Relaxed structures: Fm-3m NiSi2(111) on Fd-3m C(111)

3 cells of NiSi2(111) on 7 of C(111), with [11-2] along [2-31]; the film is strained by +1.1% and +1.1% in the plane and −0.6% along its normal. The learned potential PET-MAD placed the film on the substrate, for up to three pairs of terminations. DFT then relaxed up to 6 Å on each side of the interface, with the rest of the substrate held and the rest of the film rigid, and the same atoms of each slab alone.

The interface (98 C, 7 H, 12 Ni and 24 Si atoms), relaxed in r2SCAN+rVV10:
141
Lattice="-1.2582 6.5379 0 -5.0329 -4.3586 0 0 0 40.32" pbc="T T F"
H -5.031 -1.453 7.004
H -2.515 -1.453 7.004
H -3.773 0.726 7.004
H -1.257 0.726 7.004
H -5.031 2.905 7.004
H -2.515 2.905 7.004
H -1.257 5.085 7.004
C -5.032 -1.453 8.104
C -2.516 -1.453 8.104
C -3.774 0.726 8.104
C -1.258 0.726 8.104
C -5.032 2.905 8.104
C -2.516 2.905 8.104
C -1.258 5.085 8.104
C -5.032 -2.906 8.589
C -3.774 -0.727 8.589
C -1.258 -0.727 8.589
C -5.032 1.452 8.589
C -2.516 1.452 8.589
C -3.774 3.632 8.589
C -1.258 3.632 8.589
C -5.033 -2.906 10.131
C -3.775 -0.727 10.131
C -1.258 -0.727 10.131
C -5.033 1.453 10.131
C -2.516 1.453 10.131
C -3.775 3.632 10.131
C -1.258 3.632 10.131
C -3.774 -2.18 10.643
C -5.033 0 10.643
C -2.516 0 10.643
C -3.774 2.179 10.643
C -1.258 2.179 10.643
C -2.516 4.358 10.643
C -1.258 6.537 10.643
C -3.775 -2.179 12.181
C -5.033 0 12.181
C -2.517 0 12.181
C 0 0 12.181
C -3.775 2.179 12.181
C -1.258 2.179 12.181
C -2.517 4.359 12.181
C -5.033 -1.453 12.694
C -2.517 -1.453 12.694
C -3.775 0.726 12.694
C -1.258 0.726 12.694
C -5.033 2.906 12.694
C -2.517 2.906 12.694
C -1.258 5.085 12.694
C -5.033 -1.453 14.235
C -2.517 -1.453 14.235
C -3.775 0.726 14.235
C -1.258 0.726 14.235
C -5.033 2.906 14.235
C -2.517 2.906 14.235
C -1.258 5.085 14.235
C -5.033 -2.906 14.749
C -3.775 -0.726 14.749
C -1.258 -0.726 14.749
C -5.033 1.453 14.749
C -2.517 1.453 14.749
C -3.775 3.632 14.749
C -1.258 3.632 14.749
C -5.033 -2.906 16.29
C -3.775 -0.726 16.29
C -1.258 -0.726 16.29
C -5.033 1.453 16.29
C -2.517 1.453 16.29
C -3.775 3.632 16.29
C -1.258 3.632 16.29
C -3.775 -2.179 16.804
C -5.033 0 16.804
C -2.517 0 16.804
C 0 0 16.804
C -3.775 2.179 16.804
C -1.258 2.179 16.804
C -2.517 4.359 16.804
C -5.04 -0.003 18.332
C -2.508 -0.005 18.341
C -3.775 2.185 18.33
C -3.775 -2.176 18.366
C 0 0.003 18.354
C -1.258 2.179 18.364
C -2.519 4.361 18.356
C -3.775 0.721 18.784
C -2.515 -1.453 18.875
C -5.038 -1.446 18.877
C -1.254 0.724 18.877
C -5.029 2.909 18.862
C -2.522 2.905 18.858
C -1.26 5.091 18.855
C -3.775 0.721 20.26
C -5.018 2.896 20.435
C -2.534 2.897 20.427
C -1.247 5.091 20.412
C -5.037 -1.433 20.478
C -2.512 -1.446 20.503
C -1.259 0.725 20.481
C -5.012 -2.899 20.941
C -3.778 -0.679 20.883
C -4.99 1.428 20.863
C -2.551 1.431 20.862
C -3.775 3.616 20.929
C -1.293 3.65 20.918
C -1.237 -0.723 20.955
Si -3.712 0.875 22.334
Si -1.952 4.21 22.698
Si -4.7 -2.949 22.839
Ni -1.195 -0.204 23.383
Ni -3.772 3.007 23.365
Ni -4.939 -0.755 23.578
Si -5.39 1.434 24.143
Si -1.715 2.078 24.078
Si -2.887 -1.444 24.22
Si -1.236 -0.06 25.675
Si -3.736 2.913 25.671
Si -4.964 -0.751 25.787
Ni -1.635 2.14 26.444
Ni -5.4 1.443 26.478
Ni -2.885 -1.486 26.555
Si -3.303 0.706 27.248
Si -2.039 4.325 27.244
Si -4.572 -2.938 27.251
Si -2.884 -1.487 28.828
Si -5.4 1.419 28.828
Si -1.626 2.146 28.828
Ni -4.562 -2.939 29.56
Ni -3.304 0.694 29.56
Ni -2.046 4.326 29.56
Si -4.981 -0.76 30.338
Si -1.207 -0.034 30.338
Si -3.723 2.872 30.338
Si -4.564 -2.935 31.923
Si -3.305 0.697 31.923
Si -2.047 4.329 31.923
Ni -4.983 -0.755 32.622
Ni -1.209 -0.029 32.622
Ni -3.725 2.877 32.622
Si -2.885 -1.483 33.369
Si -5.402 1.423 33.369
Si -1.627 2.15 33.369

The slab of Fd-3m C(111) alone (98 C and 7 H atoms), relaxed in r2SCAN+rVV10:
105
Lattice="-1.2582 6.5379 0 -5.0329 -4.3586 0 0 0 28" pbc="T T F"
H -5.031 -1.453 7.022
H -2.515 -1.453 7.022
H -3.773 0.726 7.022
H -1.257 0.726 7.022
H -5.031 2.905 7.022
H -2.515 2.905 7.022
H -1.257 5.085 7.022
C -5.032 -1.453 8.122
C -2.516 -1.453 8.122
C -3.774 0.726 8.122
C -1.258 0.726 8.122
C -5.032 2.905 8.122
C -2.516 2.905 8.122
C -1.258 5.085 8.122
C -5.032 -2.906 8.606
C -3.774 -0.727 8.606
C -1.258 -0.727 8.606
C -5.032 1.452 8.606
C -2.516 1.452 8.606
C -3.774 3.632 8.606
C -1.258 3.632 8.606
C -5.033 -2.906 10.148
C -3.775 -0.727 10.148
C -1.258 -0.727 10.148
C -5.033 1.453 10.148
C -2.516 1.453 10.148
C -3.775 3.632 10.148
C -1.258 3.632 10.148
C -3.774 -2.18 10.66
C -5.033 0 10.66
C -2.516 0 10.66
C -3.774 2.179 10.66
C -1.258 2.179 10.66
C -2.516 4.358 10.66
C -1.258 6.537 10.66
C -3.775 -2.179 12.198
C -5.033 0 12.198
C -2.517 0 12.198
C 0 0 12.198
C -3.775 2.179 12.198
C -1.258 2.179 12.198
C -2.517 4.359 12.198
C -5.033 -1.453 12.712
C -2.517 -1.453 12.712
C -3.775 0.726 12.712
C -1.258 0.726 12.712
C -5.033 2.906 12.712
C -2.517 2.906 12.712
C -1.258 5.085 12.712
C -5.033 -1.453 14.253
C -2.517 -1.453 14.253
C -3.775 0.726 14.253
C -1.258 0.726 14.253
C -5.033 2.906 14.253
C -2.517 2.906 14.253
C -1.258 5.085 14.253
C -5.033 -2.906 14.766
C -3.775 -0.726 14.766
C -1.258 -0.726 14.766
C -5.033 1.453 14.766
C -2.517 1.453 14.766
C -3.775 3.632 14.766
C -1.258 3.632 14.766
C -5.033 -2.906 16.307
C -3.775 -0.726 16.307
C -1.258 -0.726 16.307
C -5.033 1.453 16.307
C -2.517 1.453 16.307
C -3.775 3.632 16.307
C -1.258 3.632 16.307
C -3.775 -2.179 16.821
C -5.033 0 16.821
C -2.517 0 16.821
C 0 0 16.821
C -3.775 2.179 16.821
C -1.258 2.179 16.821
C -2.517 4.359 16.821
C -3.772 -2.179 18.378
C -5.034 0 18.378
C -2.513 -0.001 18.378
C -6.286 2.179 18.377
C -3.771 2.177 18.378
C -1.256 2.176 18.378
C -2.516 4.358 18.378
C -5.032 -1.454 18.86
C -2.515 -1.453 18.862
C -3.773 0.724 18.859
C -1.254 0.723 18.861
C -5.029 2.907 18.86
C -2.513 2.905 18.86
C -1.259 5.085 18.86
C -5.024 -1.449 20.548
C -2.508 -1.448 20.549
C -3.766 0.731 20.548
C -1.249 0.731 20.548
C -5.024 2.91 20.547
C -2.508 2.91 20.547
C -1.25 5.089 20.548
C -5.024 -2.901 20.815
C -3.766 -0.722 20.817
C -1.25 -0.722 20.815
C -5.024 1.457 20.815
C -2.508 1.458 20.814
C -3.766 3.637 20.816
C -1.249 3.636 20.814

The strained slab of Fm-3m NiSi2(111) alone (12 Ni and 24 Si atoms), relaxed in r2SCAN+rVV10:
36
Lattice="-1.2582 6.5379 0 -5.0329 -4.3586 0 0 0 24" pbc="T T F"
Si -4.575 -2.966 6.694
Si -3.317 0.667 6.694
Si -2.059 4.299 6.694
Ni -4.996 -0.786 7.407
Ni -1.222 -0.059 7.407
Ni -3.738 2.847 7.407
Si -2.899 -1.512 8.093
Si -5.415 1.393 8.093
Si -1.641 2.12 8.093
Si -4.998 -0.786 9.683
Si -1.223 -0.06 9.683
Si -3.74 2.846 9.683
Ni -2.899 -1.513 10.451
Ni -5.416 1.393 10.451
Ni -1.641 2.119 10.451
Si -4.575 -2.967 11.214
Si -3.316 0.665 11.214
Si -2.058 4.298 11.214
Si -2.898 -1.514 12.788
Si -5.415 1.392 12.788
Si -1.64 2.119 12.788
Ni -4.577 -2.966 13.521
Ni -3.318 0.667 13.521
Ni -2.06 4.299 13.521
Si -4.996 -0.787 14.298
Si -1.221 -0.061 14.298
Si -3.737 2.845 14.298
Si -4.578 -2.962 15.883
Si -3.32 0.67 15.883
Si -2.062 4.302 15.883
Ni -4.998 -0.782 16.582
Ni -1.223 -0.056 16.582
Ni -3.74 2.85 16.582
Si -2.9 -1.51 17.329
Si -5.416 1.396 17.329
Si -1.641 2.123 17.329
